Relaxed surfaces of Al4V2O9 (P-3c1)

Miller indices refer to the conventional cell with roughly a = 4.9 Å, c = 13.4 Å. A slab's termination, or an adsorbate's site, needn't be the most stable one. Unless it was free, the lattice is the bulk crystal's, which may come from another functional.

A (01-12) slab with OH added as an adsorbate (32 Al, 1 H, 73 O and 16 V atoms, net moment 1 μB), relaxed in r2SCAN with the first 90 atoms held:
122
Lattice="4.9095 0 0 0 15.6935 0 0 0 27.367" pbc="T T F"
O 0.863 6.65 6.013
O 1.591 14.497 6.013
O 0.732 1.502 6.128
O 1.723 9.349 6.128
O 1.602 4.06 6.167
O 0.853 11.907 6.167
V 2.264 0.534 6.389
V 0.19 8.381 6.389
Al 0.089 3.213 6.575
Al 2.322 5.72 6.555
Al 2.366 11.06 6.575
Al 0.133 13.567 6.555
O 3.88 4.639 6.948
O 3.484 12.486 6.948
O 3.355 7.265 6.996
O 4.009 15.112 6.996
O 3.442 2.101 7.07
O 3.922 9.948 7.069
Al 4.843 0.904 7.791
Al 2.453 3.509 7.814
V 4.899 6.19 7.804
Al 2.521 8.751 7.791
Al 0.001 11.356 7.814
V 2.465 14.037 7.804
O 0.756 2.787 8.245
O 1.698 10.634 8.245
O 1.636 0.196 8.262
O 1.763 5.379 8.28
O 0.819 8.042 8.262
O 0.691 13.226 8.28
O 4.095 0.974 9.498
O 3.13 3.647 9.542
O 3.269 8.821 9.498
O 4.234 11.494 9.542
O 4.12 6.261 9.63
O 3.244 14.107 9.63
Al 2.447 0.199 9.966
V 0.001 2.815 10.004
Al 2.474 5.459 9.956
Al 0.007 8.046 9.966
V 2.454 10.661 10.004
Al 4.89 13.306 9.955
O 1.46 6.866 10.628
O 0.995 14.713 10.628
O 1.591 1.693 10.686
O 0.965 4.331 10.716
O 0.863 9.54 10.686
O 1.489 12.178 10.716
V 0.002 0.555 11.373
Al 2.448 3.2 11.36
Al 4.902 5.795 11.378
V 2.453 8.402 11.373
Al 0.007 11.046 11.36
Al 2.462 13.642 11.378
O 3.233 4.987 11.668
O 4.131 12.834 11.668
O 4.095 2.42 11.792
O 4.233 7.599 11.761
O 3.269 10.267 11.792
O 3.131 15.445 11.761
O 1.641 3.226 13.075
O 0.676 5.894 13.106
O 0.814 11.073 13.075
O 1.778 13.741 13.106
O 0.779 0.659 13.199
O 1.676 8.506 13.199
Al 4.903 2.446 13.507
V 2.457 5.091 13.494
Al 0.007 7.698 13.489
Al 2.461 10.293 13.507
V 4.908 12.938 13.494
Al 2.448 15.545 13.489
O 3.42 1.315 14.151
O 4.046 3.953 14.181
O 3.45 6.626 14.239
O 3.944 9.162 14.151
O 3.318 11.8 14.181
O 3.914 14.473 14.239
Al 0.019 0.187 14.911
V 2.456 2.831 14.863
Al 4.902 5.447 14.901
Al 2.436 8.034 14.911
V 4.909 10.678 14.863
Al 2.462 13.294 14.901
O 0.789 7.232 15.237
O 1.665 15.079 15.237
O 0.675 1.999 15.325
O 1.78 9.846 15.325
O 1.64 4.672 15.369
O 0.815 12.519 15.369
O 4.216 0.264 16.585
O 3.211 2.872 16.627
O 4.132 5.473 16.596
O 3.142 8.123 16.579
O 4.152 10.701 16.623
O 3.272 13.292 16.605
Al 2.467 9.967 17.042
Al 0.001 2.154 17.054
Al 2.45 4.767 17.061
V 0.045 7.277 17.072
Al 0.065 12.583 17.077
V 2.446 15.151 17.062
O 0.994 3.576 17.796
O 1.467 11.367 17.801
O 1.425 1.018 17.915
O 1.609 6.209 17.888
O 1.012 8.818 17.906
O 0.902 14.071 17.87
Al 2.544 2.439 18.301
Al 2.604 7.742 18.284
Al 4.817 10.269 18.289
Al 4.777 15.625 18.309
V 2.643 12.953 18.478
O 4.056 1.587 18.693
O 3.251 4.145 18.718
V 4.802 5.063 18.678
O 3.31 9.399 18.702
O 4.175 11.978 18.739
O 4.101 6.803 18.769
O 3.32 14.686 18.847
O 0.45 4.819 20.369
H 4.64 4.719 21.006

A (01-12) slab with OH added as an adsorbate (32 Al, 1 H, 73 O and 16 V atoms), relaxed in r2SCAN with the first 90 atoms held:
122
Lattice="4.9095 0 0 0 15.6935 0 0 0 27.367" pbc="T T F"
O 0.863 6.65 6.013
O 1.591 14.497 6.013
O 0.732 1.502 6.128
O 1.723 9.349 6.128
O 1.602 4.06 6.167
O 0.853 11.907 6.167
V 2.264 0.534 6.389
V 0.19 8.381 6.389
Al 0.089 3.213 6.575
Al 2.322 5.72 6.555
Al 2.366 11.06 6.575
Al 0.133 13.567 6.555
O 3.88 4.639 6.948
O 3.484 12.486 6.948
O 3.355 7.265 6.996
O 4.009 15.112 6.996
O 3.442 2.101 7.07
O 3.922 9.948 7.069
Al 4.843 0.904 7.791
Al 2.453 3.509 7.814
V 4.899 6.19 7.804
Al 2.521 8.751 7.791
Al 0.001 11.356 7.814
V 2.465 14.037 7.804
O 0.756 2.787 8.245
O 1.698 10.634 8.245
O 1.636 0.196 8.262
O 1.763 5.379 8.28
O 0.819 8.042 8.262
O 0.691 13.226 8.28
O 4.095 0.974 9.498
O 3.13 3.647 9.542
O 3.269 8.821 9.498
O 4.234 11.494 9.542
O 4.12 6.261 9.63
O 3.244 14.107 9.63
Al 2.447 0.199 9.966
V 0.001 2.815 10.004
Al 2.474 5.459 9.956
Al 0.007 8.046 9.966
V 2.454 10.661 10.004
Al 4.89 13.306 9.955
O 1.46 6.866 10.628
O 0.995 14.713 10.628
O 1.591 1.693 10.686
O 0.965 4.331 10.716
O 0.863 9.54 10.686
O 1.489 12.178 10.716
V 0.002 0.555 11.373
Al 2.448 3.2 11.36
Al 4.902 5.795 11.378
V 2.453 8.402 11.373
Al 0.007 11.046 11.36
Al 2.462 13.642 11.378
O 3.233 4.987 11.668
O 4.131 12.834 11.668
O 4.095 2.42 11.792
O 4.233 7.599 11.761
O 3.269 10.267 11.792
O 3.131 15.445 11.761
O 1.641 3.226 13.075
O 0.676 5.894 13.106
O 0.814 11.073 13.075
O 1.778 13.741 13.106
O 0.779 0.659 13.199
O 1.676 8.506 13.199
Al 4.903 2.446 13.507
V 2.457 5.091 13.494
Al 0.007 7.698 13.489
Al 2.461 10.293 13.507
V 4.908 12.938 13.494
Al 2.448 15.545 13.489
O 3.42 1.315 14.151
O 4.046 3.953 14.181
O 3.45 6.626 14.239
O 3.944 9.162 14.151
O 3.318 11.8 14.181
O 3.914 14.473 14.239
Al 0.019 0.187 14.911
V 2.456 2.831 14.863
Al 4.902 5.447 14.901
Al 2.436 8.034 14.911
V 4.909 10.678 14.863
Al 2.462 13.294 14.901
O 0.789 7.232 15.237
O 1.665 15.079 15.237
O 0.675 1.999 15.325
O 1.78 9.846 15.325
O 1.64 4.672 15.369
O 0.815 12.519 15.369
O 4.19 0.266 16.559
O 3.182 2.898 16.622
O 4.111 5.471 16.61
O 3.162 8.12 16.576
O 4.145 10.715 16.62
O 3.252 13.301 16.598
Al 4.856 2.193 17.043
Al 2.46 9.971 17.042
Al 2.406 4.635 17.077
V 0.043 7.279 17.079
Al 0.038 12.591 17.064
V 2.414 15.202 17.073
O 1.456 0.95 17.804
O 0.961 3.586 17.768
O 1.454 11.373 17.798
O 1.599 6.211 17.871
O 1.015 8.832 17.887
O 0.877 14.058 17.861
Al 2.606 7.749 18.288
Al 4.809 10.276 18.286
Al 4.786 15.632 18.266
V 4.755 5.091 18.445
V 2.608 12.929 18.455
O 4.116 1.582 18.671
Al 2.492 2.384 18.702
O 3.271 4.165 18.724
O 3.296 9.422 18.69
O 4.152 11.988 18.736
O 3.295 14.688 18.734
O 4.097 6.858 18.797
H 0.829 2.165 20.305
O 1.78 2.288 20.273

A (01-12) slab (32 Al, 72 O and 16 V atoms), relaxed in HSE06+D4 with the first 90 atoms held:
120
Lattice="4.9095 0 0 0 15.6935 0 0 0 27.367" pbc="T T F"
O 0.863 6.65 6.013
O 1.591 14.497 6.013
O 0.732 1.502 6.128
O 1.723 9.349 6.128
O 1.602 4.06 6.167
O 0.853 11.907 6.167
V 2.264 0.534 6.389
V 0.19 8.381 6.389
Al 0.089 3.213 6.575
Al 2.322 5.72 6.555
Al 2.366 11.06 6.575
Al 0.133 13.567 6.555
O 3.88 4.639 6.948
O 3.484 12.486 6.948
O 3.355 7.265 6.996
O 4.009 15.112 6.996
O 3.442 2.101 7.07
O 3.922 9.948 7.069
Al 4.843 0.904 7.791
Al 2.453 3.509 7.814
V 4.899 6.19 7.804
Al 2.521 8.751 7.791
Al 0.001 11.356 7.814
V 2.465 14.037 7.804
O 0.756 2.787 8.245
O 1.698 10.634 8.245
O 1.636 0.196 8.262
O 1.763 5.379 8.28
O 0.819 8.042 8.262
O 0.691 13.226 8.28
O 4.095 0.974 9.498
O 3.13 3.647 9.542
O 3.269 8.821 9.498
O 4.234 11.494 9.542
O 4.12 6.261 9.63
O 3.244 14.107 9.63
Al 2.447 0.199 9.966
V 0.001 2.815 10.004
Al 2.474 5.459 9.956
Al 0.007 8.046 9.966
V 2.454 10.661 10.004
Al 4.89 13.306 9.955
O 1.46 6.866 10.628
O 0.995 14.713 10.628
O 1.591 1.693 10.686
O 0.965 4.331 10.716
O 0.863 9.54 10.686
O 1.489 12.178 10.716
V 0.002 0.555 11.373
Al 2.448 3.2 11.36
Al 4.902 5.795 11.378
V 2.453 8.402 11.373
Al 0.007 11.046 11.36
Al 2.462 13.642 11.378
O 3.233 4.987 11.668
O 4.131 12.834 11.668
O 4.095 2.42 11.792
O 4.233 7.599 11.761
O 3.269 10.267 11.792
O 3.131 15.445 11.761
O 1.641 3.226 13.075
O 0.676 5.894 13.106
O 0.814 11.073 13.075
O 1.778 13.741 13.106
O 0.779 0.659 13.199
O 1.676 8.506 13.199
Al 4.903 2.446 13.507
V 2.457 5.091 13.494
Al 0.007 7.698 13.489
Al 2.461 10.293 13.507
V 4.908 12.938 13.494
Al 2.448 15.545 13.489
O 3.42 1.315 14.151
O 4.046 3.953 14.181
O 3.45 6.626 14.239
O 3.944 9.162 14.151
O 3.318 11.8 14.181
O 3.914 14.473 14.239
Al 0.019 0.187 14.911
V 2.456 2.831 14.863
Al 4.902 5.447 14.901
Al 2.436 8.034 14.911
V 4.909 10.678 14.863
Al 2.462 13.294 14.901
O 0.789 7.232 15.237
O 1.665 15.079 15.237
O 0.675 1.999 15.325
O 1.78 9.846 15.325
O 1.64 4.672 15.369
O 0.815 12.519 15.369
O 4.214 0.269 16.566
O 3.226 2.87 16.604
O 4.105 5.47 16.591
O 3.15 8.116 16.566
O 4.138 10.717 16.603
O 3.26 13.317 16.591
Al 0 2.135 17.034
V 0.016 7.334 17.042
Al 2.455 9.982 17.033
V 2.439 15.18 17.042
Al 2.408 4.756 17.065
Al 0.048 12.603 17.064
O 0.992 3.537 17.774
O 1.55 6.228 17.839
O 1.463 11.383 17.774
O 0.905 14.075 17.839
O 1.44 1.004 17.88
O 1.015 8.85 17.88
Al 2.557 2.444 18.258
Al 2.594 7.756 18.275
Al 4.808 10.29 18.258
Al 4.771 15.603 18.275
V 4.74 5.072 18.457
V 2.624 12.919 18.457
O 4.066 1.58 18.664
O 3.176 4.144 18.719
O 3.298 9.427 18.664
O 4.188 11.991 18.719
O 4.06 6.84 18.787
O 3.304 14.687 18.787

A (01-12) slab with OH added as an adsorbate (32 Al, 1 H, 73 O and 16 V atoms, net moment 1 μB), relaxed in HSE06+D4 with the first 90 atoms held:
122
Lattice="4.9095 0 0 0 15.6935 0 0 0 27.367" pbc="T T F"
O 0.863 6.65 6.013
O 1.591 14.497 6.013
O 0.732 1.502 6.128
O 1.723 9.349 6.128
O 1.602 4.06 6.167
O 0.853 11.907 6.167
V 2.264 0.534 6.389
V 0.19 8.381 6.389
Al 0.089 3.213 6.575
Al 2.322 5.72 6.555
Al 2.366 11.06 6.575
Al 0.133 13.567 6.555
O 3.88 4.639 6.948
O 3.484 12.486 6.948
O 3.355 7.265 6.996
O 4.009 15.112 6.996
O 3.442 2.101 7.07
O 3.922 9.948 7.069
Al 4.843 0.904 7.791
Al 2.453 3.509 7.814
V 4.899 6.19 7.804
Al 2.521 8.751 7.791
Al 0.001 11.356 7.814
V 2.465 14.037 7.804
O 0.756 2.787 8.245
O 1.698 10.634 8.245
O 1.636 0.196 8.262
O 1.763 5.379 8.28
O 0.819 8.042 8.262
O 0.691 13.226 8.28
O 4.095 0.974 9.498
O 3.13 3.647 9.542
O 3.269 8.821 9.498
O 4.234 11.494 9.542
O 4.12 6.261 9.63
O 3.244 14.107 9.63
Al 2.447 0.199 9.966
V 0.001 2.815 10.004
Al 2.474 5.459 9.956
Al 0.007 8.046 9.966
V 2.454 10.661 10.004
Al 4.89 13.306 9.955
O 1.46 6.866 10.628
O 0.995 14.713 10.628
O 1.591 1.693 10.686
O 0.965 4.331 10.716
O 0.863 9.54 10.686
O 1.489 12.178 10.716
V 0.002 0.555 11.373
Al 2.448 3.2 11.36
Al 4.902 5.795 11.378
V 2.453 8.402 11.373
Al 0.007 11.046 11.36
Al 2.462 13.642 11.378
O 3.233 4.987 11.668
O 4.131 12.834 11.668
O 4.095 2.42 11.792
O 4.233 7.599 11.761
O 3.269 10.267 11.792
O 3.131 15.445 11.761
O 1.641 3.226 13.075
O 0.676 5.894 13.106
O 0.814 11.073 13.075
O 1.778 13.741 13.106
O 0.779 0.659 13.199
O 1.676 8.506 13.199
Al 4.903 2.446 13.507
V 2.457 5.091 13.494
Al 0.007 7.698 13.489
Al 2.461 10.293 13.507
V 4.908 12.938 13.494
Al 2.448 15.545 13.489
O 3.42 1.315 14.151
O 4.046 3.953 14.181
O 3.45 6.626 14.239
O 3.944 9.162 14.151
O 3.318 11.8 14.181
O 3.914 14.473 14.239
Al 0.019 0.187 14.911
V 2.456 2.831 14.863
Al 4.902 5.447 14.901
Al 2.436 8.034 14.911
V 4.909 10.678 14.863
Al 2.462 13.294 14.901
O 0.789 7.232 15.237
O 1.665 15.079 15.237
O 0.675 1.999 15.325
O 1.78 9.846 15.325
O 1.64 4.672 15.369
O 0.815 12.519 15.369
O 4.21 0.271 16.564
O 3.221 2.883 16.608
O 4.136 5.479 16.586
O 3.149 8.119 16.563
O 4.14 10.712 16.606
O 3.259 13.314 16.592
Al 0.001 2.16 17.036
Al 2.452 4.779 17.047
V 0.047 7.299 17.046
Al 2.466 9.966 17.027
V 2.439 15.18 17.039
Al 0.047 12.597 17.065
O 0.995 3.581 17.78
O 1.468 11.365 17.78
O 0.904 14.075 17.839
O 1.434 1.021 17.874
O 1.594 6.214 17.859
O 1.011 8.824 17.879
Al 2.551 2.447 18.262
Al 2.606 7.737 18.258
Al 4.814 10.279 18.256
Al 4.768 15.61 18.269
V 2.624 12.915 18.456
O 4.059 1.585 18.658
O 3.257 4.147 18.689
V 4.793 5.062 18.651
O 4.097 6.789 18.746
O 3.313 9.394 18.67
O 4.185 11.98 18.717
O 3.304 14.686 18.783
O 0.429 4.823 20.329
H 4.627 4.724 20.969

A (01-12) slab with OH added as an adsorbate (32 Al, 1 H, 73 O and 16 V atoms, net moment 1 μB), relaxed in r2SCAN+U with the first 36 atoms held:
122
Lattice="4.8732 0 0 0 15.7079 0 0 0 27.5089" pbc="T T F"
O 4.025 1.095 6.07
O 3.143 3.805 6.126
O 3.287 8.953 6.068
O 4.171 11.661 6.131
O 4.043 6.377 6.194
O 3.268 14.23 6.199
V 4.699 2.861 6.4
V 2.614 10.717 6.402
Al 2.56 0.183 6.591
Al 2.542 5.503 6.59
Al 4.752 8.038 6.587
Al 4.769 13.357 6.596
O 1.538 1.719 7.04
O 1.435 6.942 6.999
O 0.901 9.574 7.039
O 1.003 14.795 7.005
O 0.985 4.416 7.109
O 1.454 12.27 7.117
Al 2.372 3.211 7.832
Al 0.012 5.83 7.845
Al 0.068 11.064 7.835
V 0.005 0.635 7.862
V 2.434 8.489 7.859
Al 2.426 13.684 7.852
O 4.058 2.497 8.298
O 3.226 5.079 8.261
O 4.204 7.687 8.325
O 3.256 10.352 8.299
O 4.085 12.934 8.268
O 3.107 15.54 8.33
O 1.613 3.273 9.53
O 0.826 11.128 9.535
O 0.695 5.96 9.586
O 1.742 13.814 9.595
O 0.768 0.723 9.69
O 1.668 8.582 9.684
Al 4.855 2.528 9.993
V 2.433 5.156 9.997
Al 0.021 7.768 10.02
Al 2.458 10.379 9.994
V 0.004 13.009 10.005
Al 2.417 15.623 10.022
O 3.408 1.362 10.697
O 3.982 4.024 10.746
O 3.9 9.214 10.697
O 3.45 6.697 10.782
O 3.329 11.876 10.752
O 3.856 14.551 10.791
Al 4.848 0.261 11.447
V 2.406 2.858 11.448
Al 0.001 5.527 11.441
Al 2.452 8.109 11.437
Al 2.437 13.373 11.443
V 0.032 10.704 11.452
O 0.809 7.306 11.722
O 1.626 15.164 11.737
O 0.672 2.082 11.828
O 1.768 9.928 11.831
O 1.675 4.727 11.858
O 0.763 12.578 11.863
O 4.186 0.383 13.183
O 4.117 5.567 13.156
O 3.118 8.209 13.187
O 3.199 13.415 13.162
O 3.232 2.994 13.289
O 4.075 10.827 13.288
Al 4.87 2.178 13.577
Al 2.445 4.767 13.575
V 4.861 7.438 13.564
Al 2.43 10.017 13.579
Al 4.852 12.626 13.585
V 2.419 15.297 13.556
O 0.999 3.599 14.234
O 1.448 11.459 14.222
O 1.448 1.089 14.325
O 1.561 6.27 14.267
O 0.975 8.936 14.309
O 0.84 14.135 14.258
Al 2.444 2.525 14.995
V 0.005 5.133 15.019
Al 2.444 7.747 15.03
Al 4.841 10.37 14.993
V 2.406 12.973 14.979
Al 4.862 15.615 15.003
O 4.084 1.704 15.332
O 3.186 9.553 15.329
O 3.131 4.335 15.429
O 4.189 12.166 15.411
O 3.22 14.848 15.449
O 4.089 7.014 15.474
O 1.76 2.609 16.688
O 1.682 7.784 16.726
O 0.645 10.446 16.676
O 1.65 13.042 16.736
O 0.793 15.637 16.704
O 0.809 5.237 16.769
V 4.863 1.798 17.15
Al 4.858 12.295 17.134
Al 2.465 4.47 17.172
Al 0.001 7.081 17.174
V 2.444 9.623 17.168
Al 2.48 14.919 17.168
O 3.446 5.88 17.885
O 3.877 13.699 17.885
O 3.322 0.7 17.961
O 3.882 3.347 18.009
O 3.989 8.537 17.962
O 3.404 11.155 18.014
Al 2.308 2.247 18.42
Al 0.126 4.791 18.426
Al 0.111 10.082 18.398
Al 2.318 12.62 18.405
V 0.157 15.268 18.601
O 1.618 3.914 18.82
V 2.415 7.411 18.818
O 0.818 11.735 18.802
O 0.842 1.325 18.934
O 0.739 6.528 18.922
O 1.565 9.119 18.884
O 1.715 14.317 18.862
H 4.302 7.026 20.046
O 3.344 7.179 20.267

A (01-12) slab with O added as an adsorbate (32 Al, 73 O and 16 V atoms, net moment 2 μB), relaxed in r2SCAN+U with the first 36 atoms held:
121
Lattice="4.8732 0 0 0 15.7079 0 0 0 27.5089" pbc="T T F"
O 4.025 1.095 6.07
O 3.143 3.805 6.126
O 3.287 8.953 6.068
O 4.171 11.661 6.131
O 4.043 6.377 6.194
O 3.268 14.23 6.199
V 4.699 2.861 6.4
V 2.614 10.717 6.402
Al 2.56 0.183 6.591
Al 2.542 5.503 6.59
Al 4.752 8.038 6.587
Al 4.769 13.357 6.596
O 1.538 1.719 7.04
O 1.435 6.942 6.999
O 0.901 9.574 7.039
O 1.003 14.795 7.005
O 0.985 4.416 7.109
O 1.454 12.27 7.117
Al 2.372 3.211 7.832
Al 0.012 5.83 7.845
Al 0.068 11.064 7.835
V 0.005 0.635 7.862
V 2.434 8.489 7.859
Al 2.426 13.684 7.852
O 4.058 2.497 8.298
O 3.226 5.079 8.261
O 4.204 7.687 8.325
O 3.256 10.352 8.299
O 4.085 12.934 8.268
O 3.107 15.54 8.33
O 1.613 3.273 9.53
O 0.826 11.128 9.535
O 0.695 5.96 9.586
O 1.742 13.814 9.595
O 0.768 0.723 9.69
O 1.668 8.582 9.684
Al 4.855 2.526 9.993
V 2.433 5.155 9.998
Al 0.021 7.768 10.019
Al 2.458 10.382 9.994
V 0.006 13.01 10.003
Al 2.419 15.622 10.026
O 3.413 1.363 10.703
O 3.983 4.02 10.749
O 3.9 9.212 10.695
O 3.448 6.694 10.782
O 3.331 11.88 10.75
O 3.861 14.554 10.79
Al 4.861 0.258 11.445
Al 0 5.525 11.439
Al 2.45 8.111 11.434
V 0.029 10.705 11.45
Al 2.439 13.382 11.447
V 2.407 2.854 11.453
O 0.808 7.303 11.72
O 1.632 15.164 11.736
O 0.673 2.077 11.838
O 1.77 9.933 11.821
O 1.673 4.72 11.86
O 0.766 12.581 11.861
O 4.195 0.364 13.196
O 4.111 5.561 13.156
O 3.118 8.208 13.182
O 3.2 13.424 13.162
O 3.235 2.989 13.304
O 4.066 10.843 13.282
Al 0.006 2.177 13.587
Al 2.442 4.766 13.574
V 4.856 7.434 13.56
Al 2.423 10.037 13.571
Al 4.871 12.62 13.575
V 2.458 15.294 13.576
O 1.003 3.598 14.246
O 1.424 11.45 14.23
O 1.455 1.08 14.332
O 1.555 6.263 14.258
O 0.97 8.939 14.274
O 0.888 14.123 14.274
Al 2.449 2.53 15.014
V 4.872 5.135 15.02
Al 2.435 7.752 15.003
Al 4.856 10.37 14.985
V 2.437 12.982 15.02
Al 0.014 15.612 15.035
O 4.095 1.71 15.347
O 3.198 9.562 15.316
O 4.175 12.181 15.425
O 3.126 4.343 15.455
O 4.076 7.009 15.476
O 3.254 14.864 15.495
O 1.651 7.827 16.648
O 1.752 2.604 16.705
O 0.646 10.439 16.683
O 0.813 15.63 16.727
O 0.794 5.24 16.781
O 1.645 13.04 16.761
V 2.461 9.594 17.149
V 4.866 1.789 17.167
Al 2.46 4.495 17.197
Al 0.03 7.105 17.154
Al 4.864 12.278 17.16
Al 2.498 14.915 17.195
O 3.89 13.691 17.916
O 3.334 0.711 17.985
O 3.866 3.368 18.023
O 3.463 5.922 17.966
O 4.008 8.511 18.019
O 3.419 11.145 18.015
Al 2.311 2.26 18.438
Al 0.108 4.791 18.442
Al 0.133 10.062 18.411
Al 2.328 12.608 18.425
V 0.175 15.267 18.625
O 1.606 3.928 18.834
O 0.835 11.71 18.825
O 0.85 1.333 18.95
O 0.863 6.519 18.864
V 2.399 7.398 18.948
O 1.624 9.102 18.891
O 1.726 14.311 18.892
O 2.95 7.205 20.403

A (01-12) slab with O2H added as an adsorbate (32 Al, 1 H, 74 O and 16 V atoms, net moment 1 μB), relaxed in r2SCAN+U with the first 36 atoms held:
123
Lattice="4.8732 0 0 0 15.7079 0 0 0 27.5089" pbc="T T F"
O 4.025 1.095 6.07
O 3.143 3.805 6.126
O 3.287 8.953 6.068
O 4.171 11.661 6.131
O 4.043 6.377 6.194
O 3.268 14.23 6.199
V 4.699 2.861 6.4
V 2.614 10.717 6.402
Al 2.56 0.183 6.591
Al 2.542 5.503 6.59
Al 4.752 8.038 6.587
Al 4.769 13.357 6.596
O 1.538 1.719 7.04
O 1.435 6.942 6.999
O 0.901 9.574 7.039
O 1.003 14.795 7.005
O 0.985 4.416 7.109
O 1.454 12.27 7.117
Al 2.372 3.211 7.832
Al 0.012 5.83 7.845
Al 0.068 11.064 7.835
V 0.005 0.635 7.862
V 2.434 8.489 7.859
Al 2.426 13.684 7.852
O 4.058 2.497 8.298
O 3.226 5.079 8.261
O 4.204 7.687 8.325
O 3.256 10.352 8.299
O 4.085 12.934 8.268
O 3.107 15.54 8.33
O 1.613 3.273 9.53
O 0.826 11.128 9.535
O 0.695 5.96 9.586
O 1.742 13.814 9.595
O 0.768 0.723 9.69
O 1.668 8.582 9.684
Al 4.855 2.528 9.995
V 2.431 5.156 9.996
Al 0.019 7.769 10.02
Al 2.458 10.379 9.993
V 0.004 13.009 10.004
Al 2.417 15.622 10.021
O 3.408 1.36 10.696
O 3.98 4.026 10.745
O 3.899 9.216 10.698
O 3.449 6.699 10.78
O 3.33 11.874 10.752
O 3.857 14.548 10.791
Al 4.848 0.262 11.447
V 2.406 2.856 11.448
Al 4.87 5.527 11.441
Al 2.45 8.109 11.437
Al 2.44 13.369 11.444
V 0.033 10.705 11.454
O 0.806 7.309 11.726
O 1.626 15.161 11.736
O 0.671 2.081 11.824
O 1.768 9.93 11.833
O 1.671 4.729 11.854
O 0.765 12.576 11.865
O 4.194 0.381 13.182
O 4.107 5.572 13.154
O 3.116 8.214 13.185
O 3.197 13.411 13.164
O 3.232 2.992 13.283
O 4.081 10.837 13.296
V 2.415 15.302 13.545
Al 4.871 2.177 13.577
Al 2.434 4.766 13.572
V 4.853 7.439 13.567
Al 2.439 10.019 13.579
Al 4.851 12.629 13.583
O 1 3.598 14.223
O 1.451 11.455 14.235
O 1.457 1.087 14.316
O 1.546 6.27 14.265
O 0.984 8.936 14.32
O 0.845 14.125 14.268
Al 2.443 2.523 14.99
V 4.867 5.125 15.014
Al 2.422 7.752 15.027
Al 4.857 10.379 15.007
V 2.413 12.968 14.998
Al 4.854 15.609 15.006
O 4.098 1.707 15.323
O 3.216 9.556 15.333
O 3.124 4.335 15.418
O 4.192 12.179 15.439
O 3.195 14.847 15.425
O 4.056 7.009 15.482
O 1.768 2.613 16.677
O 1.625 7.773 16.718
O 0.698 10.455 16.687
O 0.73 15.64 16.707
O 0.781 5.203 16.757
O 1.635 13.118 16.782
Al 2.393 14.946 17.115
V 4.833 1.768 17.161
Al 2.435 4.436 17.157
Al 4.812 7.058 17.184
V 2.45 9.628 17.155
Al 4.85 12.343 17.174
O 3.264 0.684 17.913
O 3.415 5.849 17.909
O 3.848 13.752 17.909
O 3.874 3.311 18.006
O 3.98 8.563 17.97
O 3.454 11.202 18.002
Al 2.279 2.224 18.404
Al 0.098 4.764 18.425
Al 0.133 10.109 18.421
Al 2.344 12.608 18.404
V 2.259 7.409 18.62
O 1.595 3.881 18.82
O 0.834 11.777 18.808
O 0.799 1.291 18.877
O 0.703 6.467 18.89
O 1.592 9.185 18.938
O 1.709 14.356 18.937
V 4.765 15.302 18.903
H 2.297 14.783 19.637
O 3.53 15.527 20.346
O 4.687 14.731 20.583

A (01-12) slab with O2H added as an adsorbate (32 Al, 1 H, 74 O and 16 V atoms, net moment 1 μB), relaxed in r2SCAN+U with the first 36 atoms held:
123
Lattice="4.8732 0 0 0 15.7079 0 0 0 27.5089" pbc="T T F"
O 4.025 1.095 6.07
O 3.143 3.805 6.126
O 3.287 8.953 6.068
O 4.171 11.661 6.131
O 4.043 6.377 6.194
O 3.268 14.23 6.199
V 4.699 2.861 6.4
V 2.614 10.717 6.402
Al 2.56 0.183 6.591
Al 2.542 5.503 6.59
Al 4.752 8.038 6.587
Al 4.769 13.357 6.596
O 1.538 1.719 7.04
O 1.435 6.942 6.999
O 0.901 9.574 7.039
O 1.003 14.795 7.005
O 0.985 4.416 7.109
O 1.454 12.27 7.117
Al 2.372 3.211 7.832
Al 0.012 5.83 7.845
Al 0.068 11.064 7.835
V 0.005 0.635 7.862
V 2.434 8.489 7.859
Al 2.426 13.684 7.852
O 4.058 2.497 8.298
O 3.226 5.079 8.261
O 4.204 7.687 8.325
O 3.256 10.352 8.299
O 4.085 12.934 8.268
O 3.107 15.54 8.33
O 1.613 3.273 9.53
O 0.826 11.128 9.535
O 0.695 5.96 9.586
O 1.742 13.814 9.595
O 0.768 0.723 9.69
O 1.668 8.582 9.684
Al 4.854 2.528 9.994
V 2.432 5.157 9.997
Al 0.021 7.768 10.02
Al 2.458 10.378 9.994
V 0.004 13.009 10.004
Al 2.417 15.623 10.022
O 3.408 1.362 10.697
O 3.981 4.024 10.747
O 3.9 9.214 10.697
O 3.45 6.697 10.781
O 3.33 11.875 10.752
O 3.857 14.55 10.79
Al 4.848 0.261 11.446
V 2.405 2.857 11.45
Al 4.872 5.527 11.442
Al 2.452 8.108 11.438
Al 2.439 13.372 11.443
V 0.033 10.703 11.452
O 0.808 7.306 11.724
O 1.626 15.163 11.738
O 0.671 2.081 11.827
O 1.769 9.926 11.831
O 1.672 4.727 11.858
O 0.765 12.577 11.862
O 4.186 0.383 13.182
O 4.11 5.568 13.156
O 3.119 8.209 13.187
O 3.203 13.414 13.162
O 3.23 2.994 13.291
O 4.08 10.826 13.287
Al 4.868 2.176 13.576
Al 2.439 4.767 13.576
V 4.861 7.437 13.566
Al 2.435 10.014 13.579
Al 4.855 12.624 13.584
V 2.419 15.296 13.555
O 0.995 3.596 14.231
O 1.454 11.458 14.221
O 1.447 1.087 14.325
O 1.557 6.269 14.269
O 0.979 8.935 14.309
O 0.842 14.133 14.258
Al 2.441 2.526 14.998
V 4.87 5.126 15.015
Al 2.44 7.745 15.035
Al 4.85 10.369 14.993
V 2.41 12.969 14.977
Al 4.865 15.613 15.002
O 4.081 1.702 15.334
O 3.197 9.553 15.33
O 3.12 4.333 15.436
O 4.196 12.163 15.411
O 3.222 14.845 15.446
O 4.083 7.008 15.481
O 1.751 2.597 16.689
O 1.678 7.796 16.728
O 0.662 10.446 16.673
O 1.656 13.04 16.736
O 0.795 15.63 16.703
O 0.788 5.206 16.754
V 4.859 1.793 17.148
Al 4.864 12.291 17.135
Al 2.451 4.474 17.18
Al 0.005 7.086 17.177
V 2.466 9.615 17.169
Al 2.482 14.917 17.165
O 3.43 5.895 17.933
O 3.884 13.698 17.885
O 3.324 0.7 17.959
O 3.865 3.351 18.009
O 4 8.531 17.969
O 3.424 11.156 18.011
Al 2.304 2.246 18.421
Al 0.111 4.782 18.429
Al 0.137 10.07 18.383
Al 2.329 12.618 18.399
V 0.162 15.264 18.599
O 1.604 3.904 18.822
O 0.76 6.491 18.832
O 0.831 11.731 18.808
O 0.841 1.319 18.935
V 2.37 7.379 18.858
O 1.612 9.151 18.916
O 1.721 14.314 18.864
O 2.383 6.88 20.621
O 3.442 7.86 20.626
H 2.968 8.652 20.939
